Relaxed structures from a DFT study of Hf(NMe2)4 adsorbed on β-Si3N4(0001) with 6.0 NH2 and 6.0 NH per nm²

They can include metastable forms and reference structures, such as a clean host or a free molecule. Learned potentials proposed many of the starting structures, and made any amorphous part.

A slab (C8H69HfN73Si45), relaxed in r2SCAN+rVV10 with the first 60 atoms held:
196
Lattice="13.1581 0 0 -6.5791 11.3953 0 0 0 33" pbc="T T F"
H 10.907 0.976 5
H 6.859 1.361 5
H 1.971 1.461 5
H 4.328 4.775 5
H 0.28 5.159 5
H 8.55 5.26 5
H -2.251 8.573 5
H 6.859 8.957 5
H 1.971 9.058 5
H 4.546 1.866 5.36
H -0.657 2.727 5.36
H 9.268 3.005 5.359
H -2.033 5.664 5.36
H 5.922 6.525 5.36
H 2.689 6.803 5.359
H 4.546 9.463 5.36
H -0.657 10.323 5.36
H -3.89 10.602 5.359
N 8.772 0 6.197
Si 10.487 0.212 6.197
Si 7.731 1.379 6.197
Si 1.52 2.207 6.197
N -0.203 2.392 6.197
N 4.609 2.426 6.197
N 8.752 2.779 6.197
N 2.193 3.798 6.197
Si 3.908 4.011 6.197
Si 1.152 5.177 6.197
Si 8.099 6.006 6.197
N -1.97 6.225 6.197
N 6.376 6.191 6.197
N 2.173 6.577 6.197
N -4.386 7.597 6.197
Si -2.672 7.809 6.197
Si 7.731 8.975 6.197
Si 1.52 9.804 6.197
N -0.203 9.989 6.197
N 4.609 10.023 6.197
N -4.406 10.375 6.197
N 4.386 0 7.649
N 10.985 1.02 7.649
N 1.97 1.372 7.649
N 6.782 1.406 7.649
Si 5.059 1.591 7.649
Si -1.152 2.42 7.649
Si 9.251 3.586 7.649
N -2.193 3.799 7.649
N 4.406 4.818 7.649
N 0.203 5.205 7.649
N 8.549 5.171 7.649
Si -1.52 5.389 7.649
Si 5.427 6.218 7.649
Si 2.672 7.384 7.649
N 4.386 7.597 7.649
N -2.173 8.617 7.649
N 1.97 8.969 7.649
N 6.782 9.003 7.649
Si 5.059 9.188 7.649
Si -1.152 10.017 7.649
Si -3.908 11.183 7.649
N 8.772 0 9.133
Si 10.493 0.2 9.102
Si 7.738 1.39 9.102
Si 1.505 2.208 9.102
N -0.22 2.392 9.095
N 4.617 2.412 9.095
N 8.759 2.793 9.095
N 2.193 3.798 9.132
Si 3.914 3.998 9.102
Si 1.159 5.189 9.101
Si 8.085 6.007 9.102
N -1.962 6.211 9.094
N 6.36 6.19 9.095
N 2.182 6.591 9.095
N -4.386 7.597 9.131
Si -2.665 7.797 9.103
Si 7.738 8.987 9.103
Si 1.506 9.805 9.102
N -0.219 9.988 9.095
N 4.618 10.01 9.096
N -4.398 10.389 9.095
N 10.989 1.004 10.557
N 1.951 1.376 10.556
N 6.794 1.418 10.557
Si 5.074 1.584 10.556
Si -1.166 2.41 10.556
Si 9.243 3.604 10.557
N 10.963 3.8 10.649
N 4.412 4.8 10.556
N 0.216 5.219 10.556
N 8.528 5.176 10.556
Si -1.505 5.386 10.555
Si 5.418 6.207 10.557
Si 2.67 7.401 10.556
N -2.167 8.596 10.557
N 1.954 8.973 10.557
N 6.798 9.019 10.559
Si 5.079 9.185 10.558
Si -1.164 10.002 10.557
Si -3.913 11.197 10.556
N -2.193 11.393 10.65
N 4.389 7.598 10.65
N -0.16 2.424 11.938
N 4.559 2.448 11.938
N 8.752 2.721 11.936
N -2.017 6.249 11.938
N 6.422 6.218 11.94
N 2.178 6.524 11.938
N -0.153 10.017 11.936
N 4.559 10.052 11.937
N -4.403 10.322 11.94
Si 10.476 0.229 12.02
Si 7.722 1.361 12.02
Si 1.534 2.212 12.016
Si 3.896 4.022 12.016
Si 1.147 5.162 12.016
Si 8.117 6.008 12.023
Si -2.681 7.823 12.025
Si 7.723 8.96 12.027
Si 1.54 9.805 12.02
N 8.772 0 12.189
N 2.192 3.799 12.181
N -4.386 7.598 12.189
H 4.14 1.816 12.619
H 9.506 2.682 12.62
H -0.498 3.103 12.619
H -2.445 5.614 12.611
H 2.935 6.476 12.619
H 6.087 6.908 12.613
H 4.15 9.418 12.621
H -3.639 10.271 12.613
H -0.498 10.687 12.622
N 10.918 1.13 13.431
N 6.721 1.295 13.431
N 2.089 1.374 13.423
N 4.342 4.922 13.422
N 0.144 5.101 13.423
N 8.677 5.167 13.416
N -2.227 8.719 13.42
N 6.719 8.9 13.422
N 2.098 8.972 13.431
H 1.775 0.42 13.532
H 5.324 5.132 13.532
H -0.526 5.849 13.53
H 11.9 1.331 13.559
H 6.054 2.043 13.56
H 8.368 4.217 13.56
H 1.783 8.02 13.56
H -1.25 8.927 13.561
H 6.047 9.64 13.562
H 10.496 0.792 14.285
H 7.221 1.092 14.285
H 1.998 1.895 14.284
H 3.936 4.586 14.285
H 0.641 4.922 14.284
H 8.756 5.692 14.279
H -2.72 8.529 14.286
H 7.131 8.573 14.288
H 2.023 9.506 14.285
H -2.261 4.885 14.999
H 5.419 7.068 14.992
H -3.191 10.784 14.98
H 6.632 5.84 15.361
H -4.849 10.354 15.42
H -1.703 6.479 15.521
C 6.027 6.638 15.798
C -3.835 10.466 15.81
C -2.169 5.552 15.865
H 8.801 3.964 16.004
H -1.304 9.493 16.025
H 5.562 9.279 16.131
N 6.873 7.64 16.413
N -3.376 9.22 16.387
N 9.697 5.831 16.459
H 5.334 6.187 16.527
H -1.489 5.071 16.585
H -3.837 11.28 16.553
C 9.009 4.619 16.863
C 6.091 8.745 16.936
C -2.004 9.311 16.854
Hf -4.346 7.561 17.041
H 8.042 4.854 17.329
H -1.695 8.379 17.345
H 6.733 9.477 17.442
H 9.593 4.037 17.591
H -1.874 10.123 17.585
H 5.337 8.41 17.663
H -4.414 9.807 19.038
N -4.29 7.708 19.082
H 9.048 5.659 19.511
C -4.391 8.984 19.759
C 8.956 6.617 20.027
H 7.858 9.054 20.376
H -3.533 9.158 20.427
H 8.068 6.563 20.676
H -3.327 6.721 20.687

A slab (C8H69HfN73Si45), relaxed in r2SCAN+rVV10 with the first 60 atoms held:
196
Lattice="13.1581 0 0 -6.5791 11.3953 0 0 0 33" pbc="T T F"
H 10.907 0.976 5
H 6.859 1.361 5
H 1.971 1.461 5
H 4.328 4.775 5
H 0.28 5.159 5
H 8.55 5.26 5
H -2.251 8.573 5
H 6.859 8.957 5
H 1.971 9.058 5
H 4.546 1.866 5.36
H -0.657 2.727 5.36
H 9.268 3.005 5.359
H -2.033 5.664 5.36
H 5.922 6.525 5.36
H 2.689 6.803 5.359
H 4.546 9.463 5.36
H -0.657 10.323 5.36
H -3.89 10.602 5.359
N 8.772 0 6.197
Si 10.487 0.212 6.197
Si 7.731 1.379 6.197
Si 1.52 2.207 6.197
N -0.203 2.392 6.197
N 4.609 2.426 6.197
N 8.752 2.779 6.197
N 2.193 3.798 6.197
Si 3.908 4.011 6.197
Si 1.152 5.177 6.197
Si 8.099 6.006 6.197
N -1.97 6.225 6.197
N 6.376 6.191 6.197
N 2.173 6.577 6.197
N -4.386 7.597 6.197
Si -2.672 7.809 6.197
Si 7.731 8.975 6.197
Si 1.52 9.804 6.197
N -0.203 9.989 6.197
N 4.609 10.023 6.197
N -4.406 10.375 6.197
N 4.386 0 7.649
N 10.985 1.02 7.649
N 1.97 1.372 7.649
N 6.782 1.406 7.649
Si 5.059 1.591 7.649
Si -1.152 2.42 7.649
Si 9.251 3.586 7.649
N -2.193 3.799 7.649
N 4.406 4.818 7.649
N 0.203 5.205 7.649
N 8.549 5.171 7.649
Si -1.52 5.389 7.649
Si 5.427 6.218 7.649
Si 2.672 7.384 7.649
N 4.386 7.597 7.649
N -2.173 8.617 7.649
N 1.97 8.969 7.649
N 6.782 9.003 7.649
Si 5.059 9.188 7.649
Si -1.152 10.017 7.649
Si -3.908 11.183 7.649
N 8.772 0 9.131
Si 10.493 0.201 9.101
Si 7.738 1.39 9.101
Si 1.507 2.208 9.102
N -0.218 2.392 9.095
N 4.617 2.414 9.095
N 8.76 2.792 9.095
N 2.193 3.799 9.13
Si 3.914 3.999 9.102
Si 1.158 5.188 9.102
Si 8.085 6.006 9.102
N -1.964 6.211 9.095
N 6.36 6.192 9.095
N 2.181 6.59 9.095
N -4.386 7.597 9.133
Si -2.665 7.798 9.102
Si 7.738 8.987 9.102
Si 1.506 9.804 9.101
N -0.219 9.989 9.095
N 4.617 10.01 9.095
N -4.397 10.388 9.095
N 10.992 1.004 10.555
N 1.955 1.375 10.553
N 6.793 1.421 10.554
Si 5.074 1.591 10.559
Si -1.159 2.408 10.559
Si 9.246 3.6 10.558
N 4.411 4.804 10.555
N 0.213 5.217 10.554
N 8.531 5.174 10.557
Si -1.506 5.384 10.555
Si 5.415 6.208 10.556
Si 2.664 7.397 10.559
N -2.167 8.6 10.557
N 1.952 8.971 10.554
N 6.794 9.017 10.558
Si 5.074 9.184 10.558
Si -1.162 10.006 10.558
Si -3.91 11.198 10.555
N 4.388 0.002 10.652
N -2.193 3.797 10.651
N 4.384 7.597 10.651
N -0.154 2.415 11.943
N 4.564 2.459 11.944
N 8.751 2.725 11.94
N -2.024 6.248 11.937
N 6.423 6.225 11.937
N 2.167 6.522 11.944
N -0.156 10.014 11.941
N 4.564 10.051 11.941
N -4.399 10.318 11.937
Si 10.475 0.228 12.014
Si 7.725 1.36 12.014
Si 1.544 2.208 12.018
Si 3.895 4.034 12.022
Si 1.137 5.155 12.02
Si 8.116 6.008 12.019
Si -2.682 7.823 12.019
Si 7.724 8.96 12.02
Si 1.54 9.807 12.014
N 8.773 0 12.174
N 2.193 3.799 12.176
N -4.386 7.597 12.187
H 4.122 1.829 12.615
H 9.511 2.671 12.619
H -0.477 3.116 12.612
H -2.448 5.615 12.614
H 2.934 6.453 12.614
H 6.086 6.908 12.615
H 4.136 9.42 12.618
H -3.637 10.264 12.613
H -0.488 10.7 12.619
N 10.908 1.142 13.416
N 6.715 1.276 13.414
N 2.128 1.373 13.414
N 4.321 4.959 13.417
N 0.123 5.06 13.414
N 8.673 5.174 13.429
N -2.239 8.724 13.429
N 6.724 8.895 13.43
N 2.117 8.976 13.415
H 1.83 0.411 13.508
H 11.884 1.381 13.513
H 6.022 2.004 13.508
H 5.301 5.181 13.523
H -0.56 5.797 13.52
H 1.838 8.01 13.513
H 8.364 4.22 13.554
H -1.258 8.933 13.553
H 6.048 9.637 13.554
H 10.52 0.794 14.282
H 7.209 1.119 14.281
H 2.003 1.882 14.284
H 3.928 4.615 14.288
H 0.618 4.887 14.284
H 8.592 5.705 14.285
H -2.658 8.387 14.285
H 7.222 8.698 14.286
H 2.013 9.484 14.282
H 0.034 0.94 15.194
H 5.641 3.255 15.167
H 0.996 7.034 15.183
H 4.396 2.024 15.404
H 2.665 6.551 15.513
H -0.538 2.55 15.646
C 4.975 2.799 15.913
H 2.249 0.164 16.047
C -0.038 1.655 16.025
C 1.673 6.656 15.961
H -0.868 5.656 16.11
H 5.401 5.453 16.255
N 1.273 1.982 16.544
N 4.107 3.795 16.502
N 1.205 5.389 16.478
H 5.617 2.315 16.667
H 1.724 7.425 16.749
H -0.676 1.2 16.797
C 2.027 0.799 16.918
C -0.171 5.461 16.938
C 4.865 4.907 17.047
Hf 2.163 3.714 17.109
H 2.993 1.074 17.364
H -0.477 4.515 17.402
H 4.204 5.63 17.54
H 1.49 0.185 17.656
H -0.31 6.252 17.691
H 5.605 4.578 17.791
H 2.248 5.941 19.131
N 2.102 3.844 19.151
H 1.898 1.792 19.556
C 2.206 5.111 19.842
C 1.988 2.745 20.083
H 3.106 5.165 20.475
H 1.339 5.286 20.498
H 2.863 2.676 20.749
H 1.101 2.849 20.727

A slab (C8H69HfN73Si45), relaxed in r2SCAN+rVV10 with the first 60 atoms held:
196
Lattice="13.1581 0 0 -6.5791 11.3953 0 0 0 33" pbc="T T F"
H 10.907 0.976 5
H 6.859 1.361 5
H 1.971 1.461 5
H 4.328 4.775 5
H 0.28 5.159 5
H 8.55 5.26 5
H -2.251 8.573 5
H 6.859 8.957 5
H 1.971 9.058 5
H 4.546 1.866 5.36
H -0.657 2.727 5.36
H 9.268 3.005 5.359
H -2.033 5.664 5.36
H 5.922 6.525 5.36
H 2.689 6.803 5.359
H 4.546 9.463 5.36
H -0.657 10.323 5.36
H -3.89 10.602 5.359
N 8.772 0 6.197
Si 10.487 0.212 6.197
Si 7.731 1.379 6.197
Si 1.52 2.207 6.197
N -0.203 2.392 6.197
N 4.609 2.426 6.197
N 8.752 2.779 6.197
N 2.193 3.798 6.197
Si 3.908 4.011 6.197
Si 1.152 5.177 6.197
Si 8.099 6.006 6.197
N -1.97 6.225 6.197
N 6.376 6.191 6.197
N 2.173 6.577 6.197
N -4.386 7.597 6.197
Si -2.672 7.809 6.197
Si 7.731 8.975 6.197
Si 1.52 9.804 6.197
N -0.203 9.989 6.197
N 4.609 10.023 6.197
N -4.406 10.375 6.197
N 4.386 0 7.649
N 10.985 1.02 7.649
N 1.97 1.372 7.649
N 6.782 1.406 7.649
Si 5.059 1.591 7.649
Si -1.152 2.42 7.649
Si 9.251 3.586 7.649
N -2.193 3.799 7.649
N 4.406 4.818 7.649
N 0.203 5.205 7.649
N 8.549 5.171 7.649
Si -1.52 5.389 7.649
Si 5.427 6.218 7.649
Si 2.672 7.384 7.649
N 4.386 7.597 7.649
N -2.173 8.617 7.649
N 1.97 8.969 7.649
N 6.782 9.003 7.649
Si 5.059 9.188 7.649
Si -1.152 10.017 7.649
Si -3.908 11.183 7.649
N 8.772 0 9.132
Si 10.493 0.201 9.103
Si 7.738 1.391 9.102
Si 1.506 2.207 9.103
N -0.219 2.391 9.095
N 4.617 2.412 9.095
N 8.76 2.792 9.095
N 2.193 3.798 9.132
Si 3.914 3.998 9.102
Si 1.159 5.189 9.102
Si 8.085 6.006 9.102
N -1.962 6.211 9.095
N 6.36 6.19 9.094
N 2.181 6.59 9.094
N -4.387 7.597 9.132
Si -2.665 7.796 9.102
Si 7.738 8.987 9.103
Si 1.506 9.805 9.101
N -0.219 9.988 9.095
N 4.618 10.011 9.095
N -4.399 10.389 9.095
N 10.991 1.002 10.558
N 1.951 1.375 10.558
N 6.795 1.419 10.557
Si 5.075 1.585 10.556
Si -1.162 2.408 10.558
Si 9.247 3.602 10.556
N -2.193 3.798 10.649
N 4.412 4.8 10.556
N 0.217 5.218 10.556
N 8.529 5.174 10.557
Si -1.503 5.385 10.556
Si 5.414 6.208 10.555
Si 2.668 7.401 10.555
N 4.386 7.599 10.647
N -2.169 8.598 10.556
N 1.953 8.974 10.554
N 6.795 9.018 10.558
Si 5.075 9.185 10.557
Si -1.164 10.003 10.556
Si -3.913 11.197 10.558
N -2.194 11.393 10.649
N -0.157 2.422 11.941
N 4.561 2.448 11.937
N 8.755 2.724 11.937
N -2.023 6.248 11.936
N 6.419 6.222 11.936
N 2.18 6.521 11.935
N -0.156 10.019 11.936
N 4.562 10.049 11.94
N -4.404 10.32 11.941
Si 10.477 0.227 12.022
Si 7.724 1.363 12.02
Si 1.538 2.209 12.022
Si 3.9 4.023 12.019
Si 1.148 5.161 12.018
Si 8.112 6.006 12.019
Si -2.685 7.821 12.019
Si 7.722 8.959 12.022
Si 1.537 9.807 12.016
N 8.773 0 12.187
N 2.196 3.798 12.186
N 8.769 7.595 12.187
H 4.145 1.816 12.62
H 9.509 2.683 12.621
H -0.495 3.102 12.621
H -2.432 5.615 12.623
H 2.93 6.485 12.623
H 6.079 6.898 12.62
H 4.145 9.415 12.621
H -3.645 10.273 12.62
H -0.499 10.689 12.623
N 10.917 1.129 13.431
N 6.723 1.301 13.429
N 2.099 1.377 13.431
N 4.354 4.916 13.428
N 0.142 5.107 13.419
N 8.659 5.167 13.427
N -2.231 8.727 13.417
N 6.721 8.89 13.431
N 2.094 8.964 13.418
H 5.337 5.117 13.547
H -0.512 5.868 13.538
H -1.245 8.911 13.538
H 1.785 0.426 13.565
H 11.898 1.333 13.566
H 6.056 2.047 13.558
H 8.341 4.217 13.553
H 1.75 8.024 13.557
H 6.059 9.641 13.567
H 10.483 0.808 14.285
H 7.219 1.094 14.285
H 2.033 1.913 14.285
H 3.941 4.574 14.284
H 0.632 4.933 14.286
H 8.588 5.698 14.284
H -2.634 8.406 14.286
H 7.221 8.678 14.284
H 2.029 9.495 14.275
H -2.021 4.859 15.025
H 3.373 7.235 15.084
H -1.419 10.614 15.134
H 0.269 10.192 15.419
H -2.518 6.498 15.455
H 2.336 5.902 15.599
C -2.119 5.565 15.86
C -0.697 10.331 15.912
C 2.878 6.782 15.954
H -0.05 3.869 16.191
H 3.093 9.456 16.197
H -3.18 9.441 16.42
N -0.854 5.805 16.517
H -2.867 5.144 16.554
H 3.668 6.441 16.641
N 1.967 7.702 16.598
N -1.094 9.12 16.599
H -0.61 11.186 16.602
C -0.262 4.576 17.009
C 2.631 8.913 17.036
Hf 0.029 7.514 17.17
C -2.412 9.253 17.187
H 0.684 4.776 17.528
H 1.919 9.6 17.515
H -0.921 4.058 17.723
H -2.7 8.338 17.719
H 3.429 8.708 17.766
H -2.465 10.082 17.909
H -1.913 6.4 19.16
N -0.035 7.344 19.209
H 1.84 8.188 19.641
C -1.184 6.778 19.883
C 0.967 7.779 20.155
H -0.898 5.933 20.529
H -1.695 7.515 20.522
H 1.317 6.947 20.786
H 0.584 8.557 20.834

A slab (C8H69HfN73Si45), relaxed in r2SCAN+rVV10 with the first 60 atoms held:
196
Lattice="13.1581 0 0 -6.5791 11.3953 0 0 0 33" pbc="T T F"
H 10.907 0.976 5
H 6.859 1.361 5
H 1.971 1.461 5
H 4.328 4.775 5
H 0.28 5.159 5
H 8.55 5.26 5
H -2.251 8.573 5
H 6.859 8.957 5
H 1.971 9.058 5
H 4.546 1.866 5.36
H -0.657 2.727 5.36
H 9.268 3.005 5.359
H -2.033 5.664 5.36
H 5.922 6.525 5.36
H 2.689 6.803 5.359
H 4.546 9.463 5.36
H -0.657 10.323 5.36
H -3.89 10.602 5.359
N 8.772 0 6.197
Si 10.487 0.212 6.197
Si 7.731 1.379 6.197
Si 1.52 2.207 6.197
N -0.203 2.392 6.197
N 4.609 2.426 6.197
N 8.752 2.779 6.197
N 2.193 3.798 6.197
Si 3.908 4.011 6.197
Si 1.152 5.177 6.197
Si 8.099 6.006 6.197
N -1.97 6.225 6.197
N 6.376 6.191 6.197
N 2.173 6.577 6.197
N -4.386 7.597 6.197
Si -2.672 7.809 6.197
Si 7.731 8.975 6.197
Si 1.52 9.804 6.197
N -0.203 9.989 6.197
N 4.609 10.023 6.197
N -4.406 10.375 6.197
N 4.386 0 7.649
N 10.985 1.02 7.649
N 1.97 1.372 7.649
N 6.782 1.406 7.649
Si 5.059 1.591 7.649
Si -1.152 2.42 7.649
Si 9.251 3.586 7.649
N -2.193 3.799 7.649
N 4.406 4.818 7.649
N 0.203 5.205 7.649
N 8.549 5.171 7.649
Si -1.52 5.389 7.649
Si 5.427 6.218 7.649
Si 2.672 7.384 7.649
N 4.386 7.597 7.649
N -2.173 8.617 7.649
N 1.97 8.969 7.649
N 6.782 9.003 7.649
Si 5.059 9.188 7.649
Si -1.152 10.017 7.649
Si -3.908 11.183 7.649
Si 10.494 0.199 9.1
Si 7.74 1.387 9.1
Si 1.506 2.208 9.103
N -0.219 2.388 9.1
N 4.612 2.413 9.1
N 8.757 2.792 9.094
N 2.191 3.798 9.118
Si 3.909 4.003 9.1
Si 1.16 5.189 9.099
Si 8.084 6.008 9.102
N -1.966 6.209 9.094
N 6.36 6.191 9.095
N 2.18 6.592 9.094
N -4.387 7.598 9.129
Si -2.667 7.795 9.1
Si 7.738 8.988 9.104
Si 1.506 9.804 9.101
N -0.22 9.988 9.096
N 4.619 10.01 9.095
N -4.4 10.393 9.098
N 2.194 11.394 9.126
N 4.395 4.813 10.547
N 0.214 5.218 10.549
N 10.985 1 10.553
N 1.955 1.383 10.564
N 6.798 1.405 10.557
Si 5.077 1.583 10.553
Si -1.164 2.402 10.564
Si 9.247 3.606 10.552
N 10.966 3.794 10.648
N 8.533 5.178 10.556
Si -1.504 5.381 10.553
Si 5.414 6.205 10.557
Si 2.67 7.402 10.556
N 4.389 7.6 10.649
N -2.171 8.595 10.556
N 1.951 8.974 10.555
N 6.798 9.019 10.56
Si 5.078 9.185 10.557
Si -1.166 9.999 10.555
Si -3.914 11.202 10.561
N -2.193 11.391 10.654
N 4.584 2.473 11.926
N 8.749 2.734 11.935
N -2.014 6.242 11.935
N 6.417 6.204 11.942
N 2.172 6.534 11.938
N -0.159 10.008 11.939
N 4.569 10.052 11.939
N -4.402 10.324 11.946
Si 10.476 0.224 12.015
Si 7.736 1.365 12.011
Si 1.526 2.24 12.018
N -0.167 2.399 11.958
Si 3.901 4.038 12.02
Si 1.146 5.17 12.007
Si 8.113 6.005 12.024
Si -2.683 7.809 12.015
Si 7.721 8.96 12.027
Si 1.538 9.8 12.021
N 2.196 3.809 12.131
N 8.77 7.596 12.182
N 2.188 11.39 12.173
H 9.509 2.684 12.614
H -2.417 5.61 12.626
H 2.924 6.479 12.625
H 6.065 6.857 12.64
H 4.165 9.42 12.629
H -3.647 10.262 12.628
H -0.522 3.045 12.662
H -0.542 10.621 12.652
H 4.773 1.967 12.781
N 10.871 1.131 13.421
N 0.169 5.09 13.429
N 8.685 5.183 13.432
N -2.226 8.691 13.43
N 6.729 8.897 13.439
N 2.097 8.98 13.432
H 1.502 0.483 13.496
H 2.932 1.185 13.487
N 1.939 1.406 13.522
N 6.765 1.367 13.459
N 4.292 4.893 13.453
H 8.393 4.228 13.577
H -0.484 5.845 13.582
H 1.804 8.027 13.587
H -1.237 8.826 13.589
H 6.065 9.645 13.582
H 11.83 1.312 13.687
H 5.257 5.105 13.655
H 6.454 2.277 13.776
H 7.208 0.889 14.232
H 10.32 0.877 14.228
H 3.793 4.511 14.26
H 0.73 4.922 14.255
H 8.638 5.72 14.286
H -2.69 8.39 14.276
H 7.226 8.682 14.293
H 2.102 9.519 14.286
H -2.252 10.934 14.48
H 4.385 1.241 14.955
C 4.218 0.226 15.335
H 11.025 2.638 15.413
H -0.837 3.802 15.553
H 11.552 0.187 15.808
H -3.94 9.416 15.943
H 5.055 0.02 16.026
N 2.937 0.123 15.993
N -0.25 1.823 15.95
Hf 1.813 1.839 16.042
C -1.232 2.885 15.991
N 2.929 3.606 15.952
H 2.355 5.659 15.982
H 4.902 2.892 16.171
H 4.758 4.651 16.217
H 1.042 4.512 16.276
C 12.359 0.576 16.448
C 4.264 3.711 16.512
C 2.11 4.695 16.459
H 6.551 11.192 16.482
C -3.823 10.253 16.654
H -1.566 3.107 17.019
H -2.967 10.004 17.3
H -4.711 10.279 17.288
H 11.954 0.676 17.467
H 2.219 4.823 17.547
H 4.25 3.69 17.613
N 1.778 1.761 18.116
H 3.749 1.041 18.268
H -0.145 2.543 18.433
C 2.919 1.347 18.907
C 0.718 2.192 18.998
H 2.67 0.498 19.566
H 3.279 2.155 19.564
H 0.38 1.379 19.663
H 1.041 3.015 19.657
